Relaxed structures from a DFT study of Rh(acac)3 adsorbed on Rh(111) precovered with 2.5 CH3 per nm²

They can include metastable forms and reference structures, such as a clean host or a free molecule. Learned potentials proposed many of the starting structures, and made any amorphous part.

A slab (C19H33O6Rh101), relaxed in rev-vdW-DF2 with the first 50 atoms held:
159
Lattice="13.4753 0 0 -6.7377 11.67 0 0 0 27.5" pbc="T T F"
Rh 0 1.556 6
Rh 2.695 1.556 6
Rh 5.39 1.556 6
Rh 8.085 1.556 6
Rh 10.78 1.556 6
Rh -1.347 3.89 6
Rh 1.348 3.89 6
Rh 4.043 3.89 6
Rh 6.738 3.89 6
Rh 9.433 3.89 6
Rh -2.695 6.224 6
Rh 0 6.224 6
Rh 2.695 6.224 6
Rh 5.39 6.224 6
Rh 8.085 6.224 6
Rh -4.043 8.558 6
Rh -1.347 8.558 6
Rh 1.348 8.558 6
Rh 4.043 8.558 6
Rh 6.738 8.558 6
Rh -5.39 10.892 6
Rh -2.695 10.892 6
Rh 0 10.892 6
Rh 2.695 10.892 6
Rh 5.39 10.892 6
Rh 1.348 0.778 8.2
Rh 4.043 0.778 8.2
Rh 6.738 0.778 8.2
Rh 9.433 0.778 8.2
Rh 12.128 0.778 8.2
Rh 0 3.112 8.2
Rh 2.695 3.112 8.2
Rh 5.39 3.112 8.2
Rh 8.085 3.112 8.2
Rh 10.78 3.112 8.2
Rh -1.347 5.446 8.2
Rh 1.348 5.446 8.2
Rh 4.043 5.446 8.2
Rh 6.738 5.446 8.2
Rh 9.433 5.446 8.2
Rh -2.695 7.78 8.2
Rh 0 7.78 8.2
Rh 2.695 7.78 8.2
Rh 5.39 7.78 8.2
Rh 8.085 7.78 8.2
Rh -4.043 10.114 8.2
Rh -1.347 10.114 8.2
Rh 1.348 10.114 8.2
Rh 4.043 10.114 8.2
Rh 6.738 10.114 8.2
Rh 2.695 -0.001 10.354
Rh 5.4 0.008 10.37
Rh -1.332 2.325 10.365
Rh 1.343 2.328 10.373
Rh 4.048 2.343 10.364
Rh 6.742 2.348 10.37
Rh 9.441 2.322 10.357
Rh 0.006 4.677 10.363
Rh 2.703 4.663 10.378
Rh 5.396 4.667 10.359
Rh 8.077 4.669 10.381
Rh 10.779 4.667 10.353
Rh -1.349 7.002 10.362
Rh 1.336 7 10.369
Rh 4.034 7.016 10.369
Rh 6.723 6.996 10.393
Rh 9.402 6.998 10.412
Rh -2.708 9.329 10.363
Rh -0.011 9.349 10.369
Rh 2.692 9.335 10.358
Rh 5.385 9.339 10.378
Rh 8.074 9.33 10.385
Rh 1.344 11.664 10.371
Rh 4.057 11.657 10.368
Rh 6.734 11.664 10.391
Rh 10.807 1.534 12.525
Rh 2.724 1.575 12.523
Rh 5.396 1.558 12.513
Rh 8.103 1.552 12.511
Rh -1.351 3.888 12.504
Rh 1.364 3.89 12.521
Rh 9.48 3.863 12.508
Rh -2.694 6.215 12.509
Rh 2.648 6.243 12.505
Rh 5.338 6.266 12.502
Rh -1.348 8.571 12.506
Rh 1.311 8.569 12.514
Rh 6.759 8.56 12.528
Rh -5.358 10.921 12.514
Rh -2.69 10.912 12.516
Rh 2.676 10.911 12.512
Rh 8.082 6.227 12.619
Rh -4.01 8.578 12.629
Rh 3.955 8.575 12.625
Rh 0.019 1.58 12.656
Rh 4.08 3.929 12.662
Rh 6.793 3.871 12.698
Rh -0.023 6.223 12.668
Rh 5.426 10.844 12.706
Rh -0.008 10.909 12.683
O 4.789 5.993 14.489
O 6.385 8.712 14.525
C 0.349 2.163 14.64
C 4.694 4.593 14.606
C 5.485 9.794 14.609
H 3.359 10.213 14.645
C 5.996 3.912 14.704
C 7.312 4.508 14.729
O 7.565 5.865 14.729
C -0.227 6.13 14.741
C -3.712 8.523 14.693
C 4.059 9.347 14.658
H 0.734 3.193 14.766
C -0.12 11.041 14.76
H 9.41 3.987 14.942
H 5.892 0.148 15.049
H -0.899 5.305 15.029
H -3.734 7.473 15.026
H -2.76 8.996 14.98
H 1.071 1.465 15.09
H -0.628 2.098 15.143
H 5.943 2.901 15.122
H -0.638 7.084 15.109
H -4.564 9.068 15.123
H 0.773 5.963 15.168
H -0.446 10.07 15.164
H 0.876 11.299 15.154
H 8.278 2.657 15.349
H 2.644 4.628 15.276
H 1.543 8.633 15.257
C 8.431 3.745 15.402
H 6.966 11.08 15.525
H 3.474 3.072 15.551
C 3.599 4.165 15.563
Rh 6.105 7.003 15.684
C 3.632 8.477 15.739
C 5.926 10.767 15.686
H 5.281 11.656 15.699
C 2.185 8.49 16.141
H 8.49 4.063 16.459
O 4.408 7.785 16.471
H 3.859 4.492 16.584
H 1.921 7.558 16.653
H 5.866 10.26 16.668
O 7.403 8.021 16.837
H 2.006 9.334 16.829
O 5.929 5.494 17.006
H -3.63 8.483 17.794
C 7.935 7.543 17.896
C 6.648 5.403 18.067
H 6.5 3.271 18.238
C 7.616 6.314 18.502
C -4.477 8.425 18.496
H -4.866 9.446 18.616
C 6.368 4.16 18.874
H 5.319 4.168 19.205
H 8.153 6.062 19.415
H -4.122 8.048 19.462
H 7.022 4.081 19.749

A slab (C19H33O6Rh101), relaxed in rev-vdW-DF2 with the first 50 atoms held:
159
Lattice="13.4753 0 0 -6.7377 11.67 0 0 0 27.5" pbc="T T F"
Rh 0 1.556 6
Rh 2.695 1.556 6
Rh 5.39 1.556 6
Rh 8.085 1.556 6
Rh 10.78 1.556 6
Rh -1.347 3.89 6
Rh 1.348 3.89 6
Rh 4.043 3.89 6
Rh 6.738 3.89 6
Rh 9.433 3.89 6
Rh -2.695 6.224 6
Rh 0 6.224 6
Rh 2.695 6.224 6
Rh 5.39 6.224 6
Rh 8.085 6.224 6
Rh -4.043 8.558 6
Rh -1.347 8.558 6
Rh 1.348 8.558 6
Rh 4.043 8.558 6
Rh 6.738 8.558 6
Rh -5.39 10.892 6
Rh -2.695 10.892 6
Rh 0 10.892 6
Rh 2.695 10.892 6
Rh 5.39 10.892 6
Rh 1.348 0.778 8.2
Rh 4.043 0.778 8.2
Rh 6.738 0.778 8.2
Rh 9.433 0.778 8.2
Rh 12.128 0.778 8.2
Rh 0 3.112 8.2
Rh 2.695 3.112 8.2
Rh 5.39 3.112 8.2
Rh 8.085 3.112 8.2
Rh 10.78 3.112 8.2
Rh -1.347 5.446 8.2
Rh 1.348 5.446 8.2
Rh 4.043 5.446 8.2
Rh 6.738 5.446 8.2
Rh 9.433 5.446 8.2
Rh -2.695 7.78 8.2
Rh 0 7.78 8.2
Rh 2.695 7.78 8.2
Rh 5.39 7.78 8.2
Rh 8.085 7.78 8.2
Rh -4.043 10.114 8.2
Rh -1.347 10.114 8.2
Rh 1.348 10.114 8.2
Rh 4.043 10.114 8.2
Rh 6.738 10.114 8.2
Rh 0 0.001 10.381
Rh 2.699 0.012 10.367
Rh 5.4 0.01 10.362
Rh -1.338 2.33 10.356
Rh 1.364 2.326 10.377
Rh 4.045 2.342 10.388
Rh 6.732 2.348 10.37
Rh 9.436 2.324 10.352
Rh -2.688 4.669 10.387
Rh 0.009 4.663 10.36
Rh 2.706 4.654 10.4
Rh 5.391 4.663 10.369
Rh 8.076 4.66 10.376
Rh -1.352 7.003 10.355
Rh 1.347 7.004 10.351
Rh 4.036 7.012 10.366
Rh 6.724 6.992 10.384
Rh 9.406 6.982 10.389
Rh -2.703 9.338 10.351
Rh -0.016 9.345 10.388
Rh 2.691 9.337 10.355
Rh 5.382 9.335 10.364
Rh 8.081 9.329 10.377
Rh 1.34 11.663 10.37
Rh 4.054 11.657 10.363
Rh 10.777 1.521 12.518
Rh 5.4 1.561 12.507
Rh 8.099 1.553 12.51
Rh 9.478 3.858 12.509
Rh 0.012 6.237 12.514
Rh 2.647 6.241 12.513
Rh 5.344 6.275 12.494
Rh 1.317 8.566 12.517
Rh 6.758 8.561 12.51
Rh -5.367 10.898 12.503
Rh -2.683 10.908 12.503
Rh 2.677 10.909 12.509
Rh -0.005 1.531 12.558
Rh -1.343 3.89 12.567
Rh 1.365 3.886 12.564
Rh -2.688 6.206 12.56
Rh 8.063 6.211 12.594
Rh -4.038 8.567 12.558
Rh -1.345 8.568 12.562
Rh 3.955 8.574 12.629
Rh 2.727 1.535 12.657
Rh 6.789 3.871 12.71
Rh 4.076 3.95 12.706
Rh 5.422 10.837 12.679
Rh -0.005 10.91 12.679
C -0.057 3.119 14.221
C -2.77 7.786 14.226
O 4.864 6.081 14.494
O 6.448 8.771 14.505
H -0.064 2.078 14.632
H 0.847 3.627 14.641
C 4.712 4.691 14.642
H -2.791 6.739 14.629
C 5.524 9.836 14.587
C 2.862 1.062 14.692
H -0.945 3.636 14.668
C 5.989 3.962 14.723
C 7.328 4.512 14.719
O 7.63 5.864 14.699
H -3.67 8.293 14.666
H -1.869 8.283 14.663
C 4.11 9.357 14.664
H 3.383 10.198 14.651
C -0.071 11.082 14.757
H 9.406 3.919 14.931
H -4.064 11.662 14.889
H 5.997 0.237 15.05
H 3.868 1.31 15.065
H 0.943 11.283 15.135
H 2.107 1.661 15.223
H 5.91 2.96 15.16
H -0.45 10.141 15.185
H 2.688 4.859 15.347
H 8.23 2.64 15.365
C 8.421 3.722 15.401
H 1.626 8.815 15.361
H 6.991 11.186 15.44
C 5.965 10.844 15.637
H 12.027 0.042 15.65
C 3.63 4.382 15.658
Rh 6.228 7.057 15.665
C 3.726 8.471 15.743
H 3.468 3.304 15.761
C 2.275 8.352 16.117
H 2.013 7.289 16.222
H 8.498 4.054 16.454
O 4.544 7.848 16.494
H 3.931 4.797 16.634
H 5.947 10.358 16.632
O 7.653 8.042 16.697
O 6.084 5.57 17.018
H 2.107 8.836 17.093
H -3.231 8.212 17.572
C 8.216 7.57 17.742
C 6.833 5.502 18.06
C -4.093 8.387 18.236
H -4.336 9.457 18.176
H 6.598 3.389 18.334
C 7.853 6.391 18.42
C 6.534 4.31 18.933
H 5.501 4.381 19.305
H 8.414 6.152 19.322
H -3.806 8.124 19.26
H 7.219 4.239 19.785

A slab (C19H33O6Rh101), relaxed in rev-vdW-DF2 with the first 50 atoms held:
159
Lattice="13.4753 0 0 -6.7377 11.67 0 0 0 27.5" pbc="T T F"
Rh 0 1.556 6
Rh 2.695 1.556 6
Rh 5.39 1.556 6
Rh 8.085 1.556 6
Rh 10.78 1.556 6
Rh -1.347 3.89 6
Rh 1.348 3.89 6
Rh 4.043 3.89 6
Rh 6.738 3.89 6
Rh 9.433 3.89 6
Rh -2.695 6.224 6
Rh 0 6.224 6
Rh 2.695 6.224 6
Rh 5.39 6.224 6
Rh 8.085 6.224 6
Rh -4.043 8.558 6
Rh -1.347 8.558 6
Rh 1.348 8.558 6
Rh 4.043 8.558 6
Rh 6.738 8.558 6
Rh -5.39 10.892 6
Rh -2.695 10.892 6
Rh 0 10.892 6
Rh 2.695 10.892 6
Rh 5.39 10.892 6
Rh 1.348 0.778 8.2
Rh 4.043 0.778 8.2
Rh 6.738 0.778 8.2
Rh 9.433 0.778 8.2
Rh 12.128 0.778 8.2
Rh 0 3.112 8.2
Rh 2.695 3.112 8.2
Rh 5.39 3.112 8.2
Rh 8.085 3.112 8.2
Rh 10.78 3.112 8.2
Rh -1.347 5.446 8.2
Rh 1.348 5.446 8.2
Rh 4.043 5.446 8.2
Rh 6.738 5.446 8.2
Rh 9.433 5.446 8.2
Rh -2.695 7.78 8.2
Rh 0 7.78 8.2
Rh 2.695 7.78 8.2
Rh 5.39 7.78 8.2
Rh 8.085 7.78 8.2
Rh -4.043 10.114 8.2
Rh -1.347 10.114 8.2
Rh 1.348 10.114 8.2
Rh 4.043 10.114 8.2
Rh 6.738 10.114 8.2
Rh 2.697 0.001 10.354
Rh 5.399 0.008 10.37
Rh -1.34 2.329 10.356
Rh 1.349 2.335 10.36
Rh 4.049 2.347 10.364
Rh 6.738 2.35 10.37
Rh 9.436 2.323 10.351
Rh -2.689 4.664 10.37
Rh 0.004 4.679 10.376
Rh 2.698 4.664 10.394
Rh 5.393 4.667 10.361
Rh 8.078 4.667 10.383
Rh -1.35 7.002 10.361
Rh 1.337 7 10.367
Rh 4.031 7.013 10.37
Rh 6.724 6.994 10.393
Rh 9.405 6.992 10.411
Rh -2.708 9.329 10.363
Rh -0.011 9.349 10.366
Rh 2.691 9.333 10.356
Rh 5.383 9.335 10.371
Rh 8.077 9.325 10.379
Rh 1.341 11.664 10.371
Rh 4.053 11.656 10.365
Rh 6.733 11.666 10.387
Rh 10.775 1.522 12.518
Rh 2.727 1.568 12.526
Rh 5.39 1.56 12.513
Rh 8.095 1.553 12.51
Rh 9.476 3.859 12.509
Rh -2.699 6.211 12.509
Rh 2.642 6.242 12.51
Rh 5.336 6.269 12.502
Rh -1.353 8.579 12.503
Rh 1.315 8.576 12.511
Rh 6.759 8.557 12.525
Rh -5.355 10.917 12.511
Rh -2.694 10.914 12.515
Rh 2.674 10.909 12.511
Rh 0.002 1.524 12.566
Rh -1.347 3.881 12.561
Rh 1.358 3.889 12.557
Rh 8.08 6.228 12.619
Rh -4.01 8.574 12.627
Rh 3.953 8.575 12.636
Rh 4.075 3.931 12.668
Rh 6.789 3.874 12.702
Rh -0.029 6.264 12.668
Rh 5.426 10.834 12.681
Rh -0.011 10.911 12.681
C -0.044 3.071 14.215
O 4.798 6.014 14.492
O 6.406 8.739 14.525
H -0.018 2.023 14.619
H 0.847 3.593 14.64
C 4.692 4.616 14.612
C 5.511 9.824 14.595
H 3.386 10.249 14.646
H -0.943 3.555 14.672
C 5.989 3.926 14.707
C 7.309 4.515 14.73
O 7.57 5.871 14.726
C -0.309 6.419 14.73
C -3.699 8.508 14.689
C 4.085 9.384 14.665
C -0.136 11.063 14.757
H 9.401 3.984 14.948
H 5.877 0.176 15.036
H -1.22 5.883 15.039
H -3.746 7.46 15.024
H -0.395 7.472 15.036
H -2.734 8.958 14.973
H 5.931 2.916 15.129
H -4.535 9.075 15.122
H 0.575 5.967 15.208
H -0.471 10.098 15.169
H 0.858 11.32 15.155
H 2.669 4.73 15.334
H 1.577 8.805 15.308
H 8.263 2.662 15.36
C 8.421 3.749 15.409
H 7.006 11.151 15.434
H 3.425 3.121 15.544
H 12.054 0.047 15.638
C 3.603 4.206 15.586
C 5.972 10.834 15.635
Rh 6.121 7.024 15.684
C 3.662 8.519 15.749
C 2.219 8.543 16.162
H 8.479 4.072 16.465
O 4.436 7.821 16.478
H 3.901 4.49 16.609
H 1.922 7.569 16.572
H 5.944 10.358 16.634
O 7.421 8.043 16.834
H 2.079 9.306 16.946
O 5.942 5.518 17.008
H -3.632 8.531 17.799
C 7.942 7.572 17.901
C 6.651 5.434 18.075
H 6.534 3.302 18.264
C 7.616 6.348 18.514
C -4.473 8.456 18.505
H -4.872 9.472 18.639
C 6.366 4.195 18.886
H 5.307 4.188 19.183
H 8.143 6.102 19.434
H -4.11 8.072 19.465
H 6.992 4.135 19.783

A slab (C19H33O6Rh101), relaxed in rev-vdW-DF2 with the first 50 atoms held:
159
Lattice="13.4753 0 0 -6.7377 11.67 0 0 0 27.5" pbc="T T F"
Rh 0 1.556 6
Rh 2.695 1.556 6
Rh 5.39 1.556 6
Rh 8.085 1.556 6
Rh 10.78 1.556 6
Rh -1.347 3.89 6
Rh 1.348 3.89 6
Rh 4.043 3.89 6
Rh 6.738 3.89 6
Rh 9.433 3.89 6
Rh -2.695 6.224 6
Rh 0 6.224 6
Rh 2.695 6.224 6
Rh 5.39 6.224 6
Rh 8.085 6.224 6
Rh -4.043 8.558 6
Rh -1.347 8.558 6
Rh 1.348 8.558 6
Rh 4.043 8.558 6
Rh 6.738 8.558 6
Rh -5.39 10.892 6
Rh -2.695 10.892 6
Rh 0 10.892 6
Rh 2.695 10.892 6
Rh 5.39 10.892 6
Rh 1.348 0.778 8.2
Rh 4.043 0.778 8.2
Rh 6.738 0.778 8.2
Rh 9.433 0.778 8.2
Rh 12.128 0.778 8.2
Rh 0 3.112 8.2
Rh 2.695 3.112 8.2
Rh 5.39 3.112 8.2
Rh 8.085 3.112 8.2
Rh 10.78 3.112 8.2
Rh -1.347 5.446 8.2
Rh 1.348 5.446 8.2
Rh 4.043 5.446 8.2
Rh 6.738 5.446 8.2
Rh 9.433 5.446 8.2
Rh -2.695 7.78 8.2
Rh 0 7.78 8.2
Rh 2.695 7.78 8.2
Rh 5.39 7.78 8.2
Rh 8.085 7.78 8.2
Rh -4.043 10.114 8.2
Rh -1.347 10.114 8.2
Rh 1.348 10.114 8.2
Rh 4.043 10.114 8.2
Rh 6.738 10.114 8.2
Rh 9.437 2.329 10.349
Rh -0.011 9.337 10.349
Rh -4.045 11.668 10.35
Rh 5.386 0.012 10.357
Rh 8.091 0.001 10.354
Rh -1.338 2.329 10.356
Rh 1.36 2.329 10.381
Rh 4.048 2.351 10.372
Rh 6.728 2.35 10.396
Rh -2.688 4.664 10.369
Rh 0.007 4.677 10.376
Rh 2.698 4.662 10.393
Rh 5.395 4.669 10.363
Rh 8.076 4.668 10.385
Rh -1.352 6.998 10.358
Rh 1.34 6.995 10.364
Rh 4.032 7.013 10.368
Rh 6.726 6.995 10.389
Rh 9.406 6.993 10.41
Rh -2.711 9.334 10.377
Rh 2.696 9.331 10.357
Rh 5.384 9.334 10.369
Rh 8.079 9.324 10.377
Rh 4.059 11.657 10.361
Rh 6.735 11.668 10.382
Rh 8.097 1.546 12.518
Rh 10.771 1.523 12.517
Rh 9.475 3.86 12.509
Rh -2.698 6.209 12.508
Rh 2.644 6.245 12.508
Rh 5.339 6.28 12.498
Rh -1.345 8.578 12.505
Rh 1.316 8.572 12.512
Rh 6.759 8.56 12.522
Rh -5.384 10.898 12.501
Rh -2.684 10.895 12.55
Rh 0.022 10.89 12.518
Rh 2.672 10.912 12.512
Rh -0.005 1.526 12.565
Rh 2.713 1.57 12.567
Rh 5.416 1.556 12.551
Rh -1.349 3.883 12.561
Rh 1.357 3.894 12.556
Rh 8.079 6.232 12.616
Rh -4.011 8.568 12.626
Rh 3.953 8.581 12.636
Rh 6.789 3.878 12.719
Rh 4.08 3.965 12.671
Rh -0.028 6.264 12.664
Rh 5.426 10.84 12.671
C 3.99 0.69 14.231
C -0.057 3.077 14.219
O 4.81 6.061 14.489
O 6.409 8.766 14.521
H 3.087 1.215 14.641
H -0.041 2.03 14.625
H 0.837 3.596 14.641
C 4.697 4.663 14.619
C 5.514 9.853 14.588
H 3.391 10.286 14.632
H 4.889 1.185 14.664
H -0.953 3.568 14.673
C 5.995 3.974 14.723
C 7.315 4.559 14.74
O 7.576 5.914 14.728
C -0.318 6.422 14.725
C -3.712 8.493 14.69
C 4.087 9.418 14.657
H -2.777 11.329 14.665
H 9.407 4.031 14.959
H -1.258 5.933 15.025
H -3.899 7.463 15.03
H -0.35 7.478 15.031
H -2.693 8.805 14.971
H -4.465 9.166 15.126
H 5.943 2.976 15.171
H 0.537 5.922 15.208
H 2.666 4.781 15.315
H 8.272 2.709 15.375
C 8.428 3.796 15.422
H 1.583 9.038 15.382
H 7.009 11.178 15.428
H 12.057 0.074 15.634
H 3.444 3.202 15.631
C 3.605 4.289 15.604
C 5.975 10.861 15.63
Rh 6.123 7.068 15.688
C 3.658 8.561 15.744
C 2.215 8.589 16.162
H 1.867 7.572 16.384
H 8.487 4.123 16.477
O 4.431 7.864 16.477
H 3.89 4.636 16.611
H 5.948 10.384 16.629
O 7.42 8.094 16.84
O 5.953 5.564 17.021
H 2.124 9.185 17.086
H -3.599 8.538 17.8
C 7.954 7.623 17.899
C 6.672 5.481 18.082
H 6.522 3.35 18.265
C 7.639 6.396 18.512
C -4.455 8.506 18.493
H -4.834 9.534 18.585
C 6.395 4.242 18.897
H 5.347 4.253 19.233
H 8.176 6.149 19.426
H -4.115 8.147 19.471
H 7.051 4.167 19.77

A slab (C19H33O6Rh101), relaxed in rev-vdW-DF2 with the first 50 atoms held:
159
Lattice="13.4753 0 0 -6.7377 11.67 0 0 0 27.5" pbc="T T F"
Rh 0 1.556 6
Rh 2.695 1.556 6
Rh 5.39 1.556 6
Rh 8.085 1.556 6
Rh 10.78 1.556 6
Rh -1.347 3.89 6
Rh 1.348 3.89 6
Rh 4.043 3.89 6
Rh 6.738 3.89 6
Rh 9.433 3.89 6
Rh -2.695 6.224 6
Rh 0 6.224 6
Rh 2.695 6.224 6
Rh 5.39 6.224 6
Rh 8.085 6.224 6
Rh -4.043 8.558 6
Rh -1.347 8.558 6
Rh 1.348 8.558 6
Rh 4.043 8.558 6
Rh 6.738 8.558 6
Rh -5.39 10.892 6
Rh -2.695 10.892 6
Rh 0 10.892 6
Rh 2.695 10.892 6
Rh 5.39 10.892 6
Rh 1.348 0.778 8.2
Rh 4.043 0.778 8.2
Rh 6.738 0.778 8.2
Rh 9.433 0.778 8.2
Rh 12.128 0.778 8.2
Rh 0 3.112 8.2
Rh 2.695 3.112 8.2
Rh 5.39 3.112 8.2
Rh 8.085 3.112 8.2
Rh 10.78 3.112 8.2
Rh -1.347 5.446 8.2
Rh 1.348 5.446 8.2
Rh 4.043 5.446 8.2
Rh 6.738 5.446 8.2
Rh 9.433 5.446 8.2
Rh -2.695 7.78 8.2
Rh 0 7.78 8.2
Rh 2.695 7.78 8.2
Rh 5.39 7.78 8.2
Rh 8.085 7.78 8.2
Rh -4.043 10.114 8.2
Rh -1.347 10.114 8.2
Rh 1.348 10.114 8.2
Rh 4.043 10.114 8.2
Rh 6.738 10.114 8.2
Rh 6.741 2.336 10.35
Rh -2.697 9.336 10.348
Rh 8.078 0 10.374
Rh 10.779 0.003 10.364
Rh 1.349 2.328 10.351
Rh 4.044 2.327 10.361
Rh 9.43 2.34 10.375
Rh 12.127 2.332 10.357
Rh -0.004 4.668 10.363
Rh 2.696 4.667 10.359
Rh 5.394 4.673 10.368
Rh 8.096 4.668 10.381
Rh 10.77 4.663 10.373
Rh -1.349 7.001 10.362
Rh 1.347 7.006 10.365
Rh 4.048 6.998 10.369
Rh 6.741 7.002 10.353
Rh 9.427 6.999 10.365
Rh -5.394 9.344 10.381
Rh 0 9.347 10.373
Rh 2.694 9.337 10.35
Rh 5.4 9.337 10.361
Rh -6.727 11.663 10.368
Rh -4.047 11.663 10.374
Rh -1.341 11.665 10.371
Rh -0.001 1.56 12.517
Rh 2.7 1.564 12.519
Rh 5.391 1.558 12.524
Rh 8.084 1.557 12.527
Rh 10.788 1.552 12.525
Rh -1.341 3.888 12.524
Rh 1.349 3.888 12.534
Rh 4.045 3.887 12.53
Rh 6.733 3.86 12.516
Rh -2.685 6.226 12.524
Rh 0.005 6.221 12.536
Rh 2.693 6.217 12.534
Rh -4.018 8.57 12.511
Rh -1.343 8.55 12.525
Rh 1.349 8.551 12.527
Rh 4.021 8.568 12.517
Rh -2.69 10.892 12.516
Rh 2.7 10.894 12.519
Rh 5.387 10.896 12.52
Rh 5.387 6.218 12.589
Rh 8.089 6.225 12.576
Rh 6.734 8.557 12.577
Rh 9.443 3.886 12.661
Rh -5.388 10.901 12.666
Rh 0.005 10.89 12.663
C 6.71 6.992 14.237
C 9.496 3.869 14.746
H 5.82 6.465 14.676
H 7.616 6.485 14.662
H 6.695 8.027 14.666
C 0.034 10.86 14.748
C -5.392 10.975 14.749
H 1.007 3.416 14.782
H 4.047 8.967 14.809
H -2.542 8.675 14.931
H 7.358 0.054 15.1
H 9.899 2.903 15.085
H 8.47 3.999 15.124
H 10.145 4.686 15.099
H -5.449 9.948 15.14
H 0.488 9.921 15.097
H -1.003 10.942 15.108
H -4.462 11.453 15.095
H -6.264 11.555 15.088
H 2.589 3.476 15.6
H 3.281 10.325 15.649
C 1.516 3.314 15.772
H -3.14 7.244 15.787
C 3.925 9.447 15.809
C -2.796 8.279 15.937
H 1.335 2.291 16.126
H 4.916 9.765 16.158
H -3.606 8.891 16.352
O 1.405 5.543 16.474
O -0.686 7.417 16.485
O 2.02 8.268 16.491
C 0.966 4.36 16.698
C 3.262 8.468 16.736
C -1.57 8.288 16.807
H -0.249 2.926 17.686
C 0.034 3.977 17.678
Rh 0.904 7.077 17.664
C 4.035 7.857 17.738
H 5.087 8.137 17.773
C -1.482 9.231 17.845
H -2.317 9.925 17.936
C -0.561 4.793 18.653
C 3.599 6.944 18.712
O -0.332 6.038 18.848
C -0.433 9.391 18.765
O 2.401 6.524 18.877
O 0.603 8.647 18.874
H -1.7 3.123 19.45
H -2.541 4.702 19.458
H 0.346 11.233 19.519
C -1.572 4.2 19.602
H 4.622 5.282 19.589
H 5.596 6.783 19.552
C 4.589 6.377 19.697
C -0.474 10.535 19.746
H -1.425 11.078 19.707
H -1.259 4.391 20.638
H 4.252 6.591 20.721
H -0.306 10.154 20.763

A slab (C4H12Rh100), relaxed in rev-vdW-DF2 with the first 50 atoms held:
116
Lattice="13.4753 0 0 -6.7377 11.67 0 0 0 27.5" pbc="T T F"
Rh 0 1.556 6
Rh 2.695 1.556 6
Rh 5.39 1.556 6
Rh 8.085 1.556 6
Rh 10.78 1.556 6
Rh -1.347 3.89 6
Rh 1.348 3.89 6
Rh 4.043 3.89 6
Rh 6.738 3.89 6
Rh 9.433 3.89 6
Rh -2.695 6.224 6
Rh 0 6.224 6
Rh 2.695 6.224 6
Rh 5.39 6.224 6
Rh 8.085 6.224 6
Rh -4.043 8.558 6
Rh -1.347 8.558 6
Rh 1.348 8.558 6
Rh 4.043 8.558 6
Rh 6.738 8.558 6
Rh -5.39 10.892 6
Rh -2.695 10.892 6
Rh 0 10.892 6
Rh 2.695 10.892 6
Rh 5.39 10.892 6
Rh 1.348 0.778 8.2
Rh 4.043 0.778 8.2
Rh 6.738 0.778 8.2
Rh 9.433 0.778 8.2
Rh 12.128 0.778 8.2
Rh 0 3.112 8.2
Rh 2.695 3.112 8.2
Rh 5.39 3.112 8.2
Rh 8.085 3.112 8.2
Rh 10.78 3.112 8.2
Rh -1.347 5.446 8.2
Rh 1.348 5.446 8.2
Rh 4.043 5.446 8.2
Rh 6.738 5.446 8.2
Rh 9.433 5.446 8.2
Rh -2.695 7.78 8.2
Rh 0 7.78 8.2
Rh 2.695 7.78 8.2
Rh 5.39 7.78 8.2
Rh 8.085 7.78 8.2
Rh -4.043 10.114 8.2
Rh -1.347 10.114 8.2
Rh 1.348 10.114 8.2
Rh 4.043 10.114 8.2
Rh 6.738 10.114 8.2
Rh 0.002 0.007 10.379
Rh 10.777 0 10.358
Rh -1.345 2.338 10.361
Rh 1.345 2.337 10.359
Rh 4.044 2.33 10.359
Rh 6.738 2.331 10.356
Rh 9.432 2.332 10.358
Rh -2.684 4.669 10.378
Rh 0 4.679 10.378
Rh 2.682 4.665 10.378
Rh 5.389 4.668 10.356
Rh 8.091 4.672 10.36
Rh -4.035 7.01 10.375
Rh -1.34 7.003 10.368
Rh 1.338 7.002 10.372
Rh 4.037 7 10.359
Rh 6.742 7.004 10.357
Rh -5.38 9.334 10.37
Rh -2.699 9.329 10.371
Rh -0.005 9.342 10.37
Rh 2.691 9.333 10.356
Rh 5.396 9.339 10.358
Rh -4.038 11.668 10.358
Rh -1.34 11.66 10.372
Rh 1.338 11.664 10.371
Rh 2.723 1.545 12.522
Rh 10.755 1.537 12.525
Rh 5.396 1.563 12.524
Rh 8.085 1.563 12.525
Rh 4.054 3.888 12.528
Rh 6.74 3.892 12.527
Rh 9.429 3.882 12.53
Rh -2.703 6.215 12.521
Rh 2.709 6.226 12.527
Rh 5.392 6.223 12.528
Rh 8.079 6.217 12.528
Rh -1.353 8.563 12.512
Rh 1.367 8.565 12.518
Rh 4.054 8.558 12.528
Rh 6.734 8.553 12.525
Rh -5.389 10.891 12.525
Rh -2.696 10.899 12.521
Rh 2.704 10.889 12.524
Rh 5.388 10.887 12.53
Rh 0.002 1.532 12.569
Rh -1.361 3.891 12.569
Rh 1.366 3.896 12.564
Rh 0.004 6.265 12.654
Rh -4.043 8.558 12.659
Rh 0.005 10.892 12.66
C -0.011 3.079 14.2
H -0.009 2.04 14.628
H -0.906 3.588 14.644
H 0.887 3.592 14.633
C -0.019 6.503 14.726
C -3.946 8.553 14.741
C -0.02 10.817 14.741
H -0.02 7.568 15.004
H 6.702 0.179 15.121
H -0.927 6.021 15.119
H 0.882 6.022 15.133
H -3.057 7.992 15.066
H 8.618 8.07 15.123
H -3.888 9.593 15.096
H -0.919 10.277 15.075
H 0.886 10.299 15.091
